Relaxed structures: amorphous Sn56Mg21Ga16Zn7 oxide

A learned potential made each cell by melting and quenching, and DFT then relaxed it at 0 K.

A cell of the glass, with its volume free (Ga6Mg8O62Sn21Zn3), relaxed in r2SCAN+rVV10:
100
Lattice="10.688 0 0 0 10.688 0 0 0 10.688" pbc="T T T"
O 7.791 2.836 0.041
O 3.145 0.62 0.16
O 5.08 7.071 0.372
O 3.157 3.521 0.545
O 8.539 10.404 0.598
O 10.394 2.067 0.745
O 5.565 1.615 0.808
Sn 4.21 5.318 0.815
Ga 10.321 0.257 0.855
O 9.457 4.521 1.082
Zn 4.443 9.028 1.074
O 8.449 7.293 1.301
O 10.552 9.147 1.374
Sn 3.622 1.919 1.618
Sn 6.545 3.367 1.624
Ga 1.452 8.267 1.617
Mg 6.575 7.145 1.717
O 0.868 6.516 2.15
O 6.071 8.996 2.053
O 6.048 5.332 2.233
Sn 9.614 6.018 2.272
Mg 9.781 2.949 2.351
O 3.093 8.607 2.381
O 3.453 5.488 2.677
O 1.885 2.828 2.765
O 4.933 3.009 2.936
O 7.957 3.326 3.088
O 3.324 0.76 3.241
Sn 1.679 4.82 3.224
O 10.131 1.38 3.517
O 10.409 4.405 3.53
O 6.879 0.807 3.844
O 1.164 9.906 3.84
Mg 5.048 5.027 3.907
Sn 6.49 9.521 3.867
Ga 3.106 9.586 3.94
O 8.622 6.202 3.983
Sn 1.395 1.329 4.122
O 8.563 9.459 4.213
Mg 5.05 1.469 4.292
O 6.653 7.707 4.631
Sn 8.71 0.73 4.823
O 4.753 9.971 4.821
Sn 8.344 4.287 4.857
O 1.665 5.523 5.042
Ga 8.588 7.773 5.062
O 6.486 4.761 5.419
O 2.622 8.306 5.496
O 1.548 2.684 5.602
O 2.417 0.26 5.666
O 4.415 5.872 5.707
O 8.411 2.48 5.794
Sn 0.852 9.338 5.814
O 4.474 2.469 5.875
O 10.301 7.803 5.852
O 10.313 0.293 6.132
Zn 0.638 4.252 6.167
Mg 6.172 6.776 6.276
O 9.545 4.909 6.363
O 7.536 0.179 6.483
Sn 2.645 6.46 6.515
Mg 3.978 9.376 6.658
Sn 4.962 4.146 6.911
O 8.025 7.437 6.934
Sn 2.892 1.744 6.969
O 5.659 8.537 7.309
O 2.952 4.523 7.362
Ga 7.611 1.818 7.523
O 0.95 6.181 7.626
Sn 9.631 6.451 7.703
O 1.184 9.617 7.799
O 6.561 3.299 7.858
Sn 7.317 9.476 7.941
O 3.617 0.113 8.014
O 3.335 7.705 7.993
Sn 10.565 0.519 8.204
O 5.758 5.797 8.168
O 1.373 2.048 8.27
O 9.229 2.011 8.55
O 4.029 2.646 8.573
O 9.167 9.731 8.649
O 6.627 0.588 8.817
O 8.642 4.985 9
Sn 5.056 7.574 9.094
Ga 6.87 4.569 9.192
Sn 2.472 3.736 9.284
Mg 4.751 0.943 9.52
O 10.115 7.263 9.51
Sn 2.448 9.84 9.488
Mg 1.345 6.584 9.561
O 7.125 8.247 9.576
O 0.662 4.428 9.674
O 3.074 5.639 9.879
O 4.483 9.377 9.886
O 0.641 0.001 9.993
Sn 9.648 3.465 10.065
O 2.032 8.171 10.537
Sn 8.987 8.576 10.509
Zn 7.279 0.936 10.637
O 5.731 4.327 10.605

A cell of the glass, with its volume free (Ga6Mg8O61Sn21Zn2), relaxed in r2SCAN+rVV10:
98
Lattice="10.5548 0 0 0 10.5548 0 0 0 10.5548" pbc="T T T"
Ga 3.033 5.638 0.221
Sn 8.56 7.454 0.382
O 3.067 0.848 0.547
O 8.851 5.428 0.578
Sn 8.768 0.861 0.75
O 0.783 3.184 0.836
O 1.411 6.183 0.786
Sn 5.287 7.499 0.823
O 6.801 0.531 1.24
O 4.935 9.458 1.157
Sn 2.723 2.688 1.306
Zn 0.039 5.031 1.423
Ga 1.225 7.99 1.393
O 4.521 5.764 1.464
O 8.332 2.835 1.62
Mg 6.417 2.385 1.824
O 9.982 7.739 1.79
Ga 3.11 10.003 1.816
O 7.069 7.655 1.882
O 4.583 2.806 2.091
O 3.036 8.014 2.146
O 1.361 9.83 2.437
O 9.302 0.214 2.538
O 2.563 4.35 2.704
Sn 6.056 10.035 3.019
Sn 4.616 4.533 3.119
O 2.078 1.874 3.162
Mg 9.189 8.83 3.224
O 6.538 5.094 3.255
O 4.079 0.029 3.41
O 10.295 4.794 3.414
Mg 8.858 3.348 3.459
Sn 0.417 0.57 3.574
O 6.578 1.36 3.61
O 5.216 8.068 3.714
Sn 6.878 6.91 4.054
Sn 3.286 7.572 4.116
Sn 1.329 3.701 4.175
O 8.831 7.095 4.206
O 1.241 7.635 4.24
O 7.432 9.147 4.167
O 10.347 2.289 4.421
O 4.021 5.799 4.573
Sn 3.413 1.429 4.797
O 4.715 3.149 4.794
O 10.093 9.747 4.836
Sn 10.416 6.295 5.013
O 7.836 3.425 5.088
O 1.731 0.326 5.329
Sn 6.389 2.097 5.434
O 1.393 5.139 5.561
O 2.196 2.769 5.767
O 4.859 0.74 6.037
O 6.794 5.913 6.023
O 3.115 8.406 5.957
Sn 1.161 9.033 5.953
Mg 8.514 9.478 6.022
Mg 4.849 5.189 6.22
O 7.438 0.62 6.399
Mg 0.609 1.678 6.545
O 10.393 7.704 6.586
O 9.552 5.465 6.675
Sn 8.16 4.13 6.926
O 7.016 8.668 7.097
O 9.473 2.556 7.28
O 6.467 2.998 7.355
Mg 2.069 4.364 7.355
O 4.799 6.779 7.439
Sn 5.823 10.296 7.526
O 3.972 4.175 7.579
O 9.702 10.37 7.653
Sn 6.706 6.878 7.903
O 1.69 9.413 7.933
Ga 8.41 1.177 8.009
O 1.933 6.387 8.001
Ga 0.064 6.259 8.106
Sn 3.241 7.844 8.124
O 1.601 1.837 8.29
O 7.568 5.138 8.609
O 4.35 9.464 8.591
O 0.488 4.475 8.693
O 4.589 1.334 8.92
Sn 4.966 3.259 8.94
O 7.033 0.369 8.994
Mg 2.796 0.397 9.068
O 9.757 7.471 9.218
Sn 10.535 9.455 9.288
Sn 0.262 2.681 9.473
O 8.733 2.445 9.687
O 6.734 7.421 9.881
O 3.852 7.111 9.976
O 3.308 3.86 10.246
O 10.554 0.785 10.276
Zn 5.506 0.311 10.352
O 1.581 8.957 10.4
O 6.19 3.418 10.498
Ga 7.923 4.008 10.462
O 8.836 9.473 10.521

A cell of the glass, with its volume free (Ga6Mg8O62Sn21Zn3), relaxed in r2SCAN+rVV10:
100
Lattice="10.7113 0 0 0 10.7113 0 0 0 10.7113" pbc="T T T"
O 8.738 1.485 0.088
Sn 2.156 0.436 0.15
O 7.562 3.974 0.244
Mg 1.248 8.327 0.151
O 3.639 1.736 0.386
O 7.719 9.401 0.745
Mg 0.57 3.044 0.799
Sn 6.195 5.365 0.814
O 7.871 6.577 0.828
Ga 9.04 8.211 1.049
O 2.888 9.356 1.02
O 1.722 4.613 1.093
O 4.207 5.038 1.227
O 6.367 0.851 1.351
Sn 7.911 2.493 1.682
O 0.1 8.395 1.693
O 1.03 1.167 1.767
O 5.862 3.302 2.005
Sn 4.619 1.712 2.057
O 9.979 3.032 2.223
Mg 7.155 9.947 2.522
O 2.519 6.836 2.59
O 9.816 6.004 2.727
Sn 2.782 4.779 2.824
O 6.237 5.783 2.83
O 8.529 0.926 2.931
O 8.534 8.467 2.934
Sn 3.584 8.882 2.858
Zn 7.892 6.638 3.034
O 5.586 8.742 2.953
O 3.29 2.831 3.23
Sn 0.671 7.318 3.202
O 3.949 0.219 3.273
Sn 10.57 1.179 3.352
O 7.866 3.608 3.504
Sn 9.777 4.321 3.781
O 1.8 9.01 3.815
Sn 5.894 4.116 3.942
O 5.578 2.038 4.241
O 1.14 4.717 4.154
O 4.073 5.051 4.404
Zn 7.416 1.312 4.521
O 7.25 10.026 4.643
O 10.307 10.294 4.6
O 1.604 1.189 4.758
O 4.023 7.938 4.831
O 10.174 2.606 4.877
Sn 8.971 8.767 4.855
Sn 3.735 1.467 4.974
O 10.6 7.445 5.031
Sn 5.911 8.503 5.031
O 7.504 7.246 5.101
Mg 1.327 3.139 5.47
Sn 1.437 9.975 5.519
O 9.279 5.059 5.631
O 6.337 4.245 5.849
Ga 3.857 6.315 5.772
O 3.406 10.41 5.952
O 7.914 1.811 6.269
O 3.015 2.845 6.33
Ga 0.254 5.887 6.279
O 2.174 6.369 6.525
Ga 9.34 3.166 6.639
Mg 7.415 5.766 6.628
O 8.961 9.255 6.725
O 5.389 6.562 6.797
O 5.032 1.397 6.937
O 6.03 9.334 6.902
O 0.447 4.074 6.991
Mg 7.784 0.039 7.276
Sn 6.457 2.863 7.335
O 1.132 9.242 7.284
O 8.04 4.068 7.827
O 10.674 6.888 7.804
Sn 4.397 10.252 7.759
Ga 1.902 7.645 7.918
O 9.933 2.119 8.123
O 3.715 8.368 8.106
Sn 3.568 2.573 8.257
O 7.592 7.102 8.278
Sn 9.289 8.217 8.393
Sn 5.64 7.656 8.512
O 5.145 3.64 8.641
O 7.061 1.443 8.736
O 3.115 0.696 8.774
Ga 0.566 3.403 8.759
O 2.422 4.081 8.98
O 8.724 10.09 9.002
O 5.674 9.645 9.385
Mg 10.244 0.645 9.46
Mg 8.517 2.999 9.454
O 2.05 6.957 9.712
O 1.05 1.97 9.943
O 5.104 6.304 9.968
O 0.812 9.986 10.012
O 10.171 4.121 10.073
Sn 7.19 0.102 10.231
O 9.905 7.576 10.191
Sn 3.038 5.403 10.372
Zn 9.299 5.688 10.534

A cell of the glass, with its volume free (Ga6Mg8O62Sn21Zn3), relaxed in r2SCAN+rVV10:
100
Lattice="10.7446 0 0 0 10.7446 0 0 0 10.7446" pbc="T T T"
Sn 5.356 10.604 0.071
Sn 3.023 8.314 0.314
O 1.585 3.124 0.442
O 9.203 2.935 0.485
O 6.951 7.098 0.594
O 5.643 1.681 0.849
Mg 2.555 4.947 0.836
O 9.324 9.361 0.855
O 4.296 6.995 1.134
O 3.75 10.027 1.113
Ga 8.443 6.29 1.534
Sn 0.395 9.423 1.717
O 6.377 9.696 1.69
O 8.708 0.916 2.034
Ga 1.124 2.324 1.989
O 1.807 8.079 2.015
O 7.68 4.667 2.133
Sn 5.839 7.809 2.214
O 1.139 0.458 2.331
Sn 8.688 2.905 2.383
Mg 5.303 1.896 2.72
O 9.961 6.303 2.66
Sn 8.167 9.842 2.656
O 2.013 4.998 2.79
O 10.573 3.271 2.945
O 7.9 7.8 2.863
O 2.62 2.357 3.116
O 4.94 3.738 3.305
O 5.791 6.2 3.423
O 10.029 9.317 3.435
O 7.086 2.51 3.563
Ga 0.271 5.08 3.573
Mg 2.501 7.541 3.704
O 4.729 8.379 3.831
Sn 2.539 0.465 3.865
O 4.541 0.547 3.983
Sn 6.716 4.537 3.997
Sn 3.228 4.06 4.134
Ga 9.612 7.577 4.092
O 7.151 10.244 4.418
O 2.42 9.322 4.547
O 8.676 4.522 4.588
O 0.69 6.913 4.578
O 3.193 5.991 4.985
Zn 7.368 1.309 5.051
Ga 5.002 6.648 5.072
Sn 5.286 9.813 5.248
O 0.559 4.433 5.428
O 1.353 0.838 5.451
O 9.175 1.855 5.453
O 8.502 7.535 5.529
O 3.322 2.912 5.76
O 5.929 5.152 5.762
O 10.676 9.316 6.15
Sn 9.484 3.753 6.221
O 4.86 8.002 6.277
Sn 1.431 6.335 6.359
Sn 10.362 0.609 6.491
Sn 2.009 9.666 6.489
O 3.798 10.709 6.549
O 6.23 1.623 6.558
Zn 1.733 3.281 6.791
O 6.29 9.785 7.118
Sn 9.166 8.297 7.194
Sn 4.284 1.851 7.315
O 2.224 7.902 7.315
O 10.709 2.479 7.418
O 10.412 6.502 7.438
O 8.291 4.449 7.631
O 8.879 10.466 7.57
Zn 6.325 4.803 7.665
O 2.041 5.047 7.699
O 1.115 0.024 7.942
O 4.923 3.54 8.121
Sn 5.641 8.109 8.12
Sn 7.083 0.598 8.158
O 2.554 2.374 8.441
O 7.604 7.758 8.402
O 5.155 6.256 8.615
Mg 3.656 4.92 8.731
O 5.193 1.039 9.034
O 8.112 2.02 9.088
O 10.066 8.416 9.108
O 10.616 4.267 9.292
Ga 0.253 9.997 9.347
Sn 0.844 2.468 9.436
Sn 0.17 6.342 9.397
Sn 8.583 3.976 9.629
O 4.593 8.911 9.652
O 6.744 4.409 9.99
O 7.261 10.284 9.956
O 10.585 0.882 10.132
Mg 5.318 2.984 10.107
Mg 8.206 8.358 10.213
O 1.916 6.516 10.345
O 9.25 6.118 10.523
O 4.093 4.478 10.588
Mg 5.548 5.831 10.601
O 1.364 9.387 10.633
Mg 8.686 0.974 10.737

A cell of the glass, with its volume free (Ga6Mg8O63Sn22Zn2), relaxed in r2SCAN+rVV10:
101
Lattice="10.7512 0 0 0 10.7512 0 0 0 10.7512" pbc="T T T"
Mg 3.843 2.555 0.015
O 3.237 6.155 0.028
Sn 7.296 9.673 0.175
O 10.6 1.622 0.457
Mg 9.701 4.686 0.56
Sn 7.118 6.506 0.569
O 2.127 3.469 0.672
Mg 3.96 7.609 1.1
Ga 6.723 3.622 1.184
O 4.292 9.509 1.165
O 8.081 8.159 1.32
O 4.894 3.479 1.402
Zn 3.029 5.058 1.547
Ga 8.967 1.367 1.59
O 1.92 0.445 1.682
O 8.018 4.918 1.791
O 5.574 6.706 1.811
O 10.548 8.189 1.784
Sn 1.096 2.258 1.941
O 7.428 2.252 2.225
O 7.258 10.327 2.174
O 10.102 3.336 2.269
O 4.468 1.152 2.469
O 1.313 5.604 2.618
O 9.798 0.278 2.798
O 2.74 8.193 2.759
Sn 3.344 10.191 2.826
Sn 9.035 9.192 2.874
Ga 4.179 2.956 3.086
O 3.81 4.877 3.326
Sn 0.953 7.447 3.328
Sn 6.251 0.832 3.44
O 2.279 2.804 3.495
Mg 5.487 6.01 3.57
Sn 9.147 4.387 3.719
O 9.762 6.352 3.894
O 5.579 2.686 4.289
Sn 1.975 4.713 4.283
O 7.887 8.446 4.295
O 10.705 8.89 4.334
O 5.067 10.043 4.305
O 7.353 5.358 4.386
O 2.43 10.599 4.558
O 7.408 0.432 5.036
O 0.135 4.148 4.966
O 8.222 3.091 5.062
O 1.813 6.647 5.22
O 10.692 1.5 5.294
O 5.099 5.567 5.405
Sn 8.389 6.858 5.398
Sn 0.675 10.409 5.474
Mg 6.691 9.377 5.589
Sn 6.382 3.967 5.677
Mg 3.741 9.974 5.944
Sn 8.801 1.397 6.084
O 2.542 4.343 6.192
Sn 3.613 6.174 6.531
O 6.916 7.483 6.518
O 9.573 10.166 6.482
O 4.212 8.111 6.577
Sn 0.733 3.197 6.658
O 9.461 5.966 6.768
Zn 0.519 6.413 6.883
O 1.897 9.642 6.885
O 4.927 3.324 6.952
O 1.906 1.722 7.122
O 4.579 0.486 7.252
O 9.711 2.729 7.447
O 7.238 4.418 7.485
O 6.62 9.666 7.597
O 7.833 1.276 7.921
Sn 3.628 2.061 7.94
O 2.223 6.58 8.036
Sn 5.676 7.974 8.089
O 0.572 4.54 8.235
O 4.89 6.062 8.197
Ga 9.758 9.603 8.212
Ga 6.159 0.592 8.289
Mg 9.057 4.723 8.297
O 0.016 7.995 8.259
Sn 2.025 8.551 8.507
Sn 5.629 4.235 8.684
O 10.668 0.332 8.899
O 3.409 3.799 9.105
O 3.898 8.806 9.143
Sn 9.336 1.761 9.325
O 5.369 2.277 9.284
Sn 1.967 5.122 9.618
O 3 0.929 9.832
O 8.937 9.084 9.784
O 8.925 3.549 9.953
O 6.343 7.936 10.045
O 5.856 10.679 10.025
O 8.817 6.265 10.217
O 1.277 8.944 10.329
Ga 4.099 10.261 10.286
O 6.429 4.76 10.434
Mg 1.13 0.191 10.545
Sn 10.292 7.686 10.527
O 8.231 0.762 10.72
O 0.477 5.88 10.706

A cell of the glass, with its volume free (Ga6Mg8O62Sn21Zn3), relaxed in r2SCAN+rVV10:
100
Lattice="10.678 0 0 0 10.678 0 0 0 10.678" pbc="T T T"
O 3.255 7.909 0.09
O 6.104 8.142 0.17
O 0.116 3.849 0.272
O 7.25 10.508 0.253
O 4.617 0.33 0.585
Mg 7.93 8.485 0.786
O 1.801 1.509 0.881
O 5.68 2.702 0.906
O 7.755 4.426 0.896
Sn 0.53 7.858 1.049
O 1.584 9.54 0.951
O 9.784 1.084 1.082
Sn 3.681 2.201 1.116
O 9.433 6.826 1.063
Mg 3.499 9.502 1.149
Sn 9.152 3.014 1.35
Ga 6.291 0.813 1.549
O 4.744 5.691 1.739
Zn 1.213 4.557 1.788
Sn 0.594 0.227 2.044
O 1.645 6.439 1.998
Mg 6.175 4.188 2.225
O 10.1 9.213 2.231
O 2.794 3.637 2.321
O 7.644 2.101 2.544
O 4.151 8.446 2.649
O 10.024 4.363 2.735
Sn 8.829 6.134 2.799
O 7.575 7.956 2.761
O 4.17 1.562 2.994
Sn 3.422 6.571 3.069
O 6.327 10.475 3.139
O 7.387 5.087 3.494
O 10.343 1.532 3.571
O 1.819 10.628 3.622
Sn 5.875 8.579 3.717
Mg 9.037 8.925 3.786
O 5.373 3.768 4.032
Sn 3.474 3.095 4.229
O 9.683 7.173 4.302
Sn 8.317 1.546 4.352
O 5.142 6.797 4.421
Mg 5.11 0.712 4.503
Zn 10.463 3.681 4.542
O 3.008 5.126 4.457
O 2.173 7.572 4.458
Ga 2.548 9.33 4.808
Ga 0.805 0.923 5
O 1.598 2.738 5
O 9.01 10.429 4.969
Sn 6.189 5.217 5.096
O 4.37 9.584 5.167
O 8.846 3.071 5.476
O 6.793 1.045 5.61
O 6.741 8.695 5.591
O 0.277 5.156 5.682
O 4.115 1.904 5.753
Sn 2.105 6.113 5.975
O 7.815 5.935 6.099
O 1.568 10.219 6.083
Sn 9.702 6.687 6.261
Sn 7.845 10.108 6.643
O 0.109 1.532 6.661
Ga 1.464 2.956 6.94
O 3.399 7.374 6.919
O 5.522 4.967 6.979
O 9.248 8.624 7.026
Sn 5.03 8.653 6.958
Zn 5.418 1.492 7.12
O 2.692 4.391 7.055
O 0.815 7.074 7.229
Mg 9.209 2.638 7.458
O 6.079 10.311 7.74
Ga 1.147 0.228 7.799
O 8.483 0.761 8.001
Sn 7.162 5.863 8.029
O 2.304 1.72 8.16
O 6.214 7.568 8.171
O 0.284 3.649 8.324
O 7.976 4.051 8.396
Sn 4.128 4.267 8.445
O 9.165 6.433 8.388
O 1.092 9.254 8.642
O 3.967 9.252 8.591
O 5.381 2.672 8.659
Ga 10.186 8.172 8.668
Sn 2.518 7.834 8.831
O 3.49 5.997 9.226
O 0.125 0.907 9.322
Mg 10.376 5.231 9.426
O 5.861 5.188 9.662
Mg 5.608 9.798 9.736
Sn 1.246 2.49 9.811
Sn 8.974 0.361 9.945
Sn 6.815 3.409 9.947
O 0.711 7.017 9.863
O 3.094 3.397 10.133
O 9.294 9.04 10.065
O 8.371 2.27 10.243
Sn 4.825 6.684 10.674
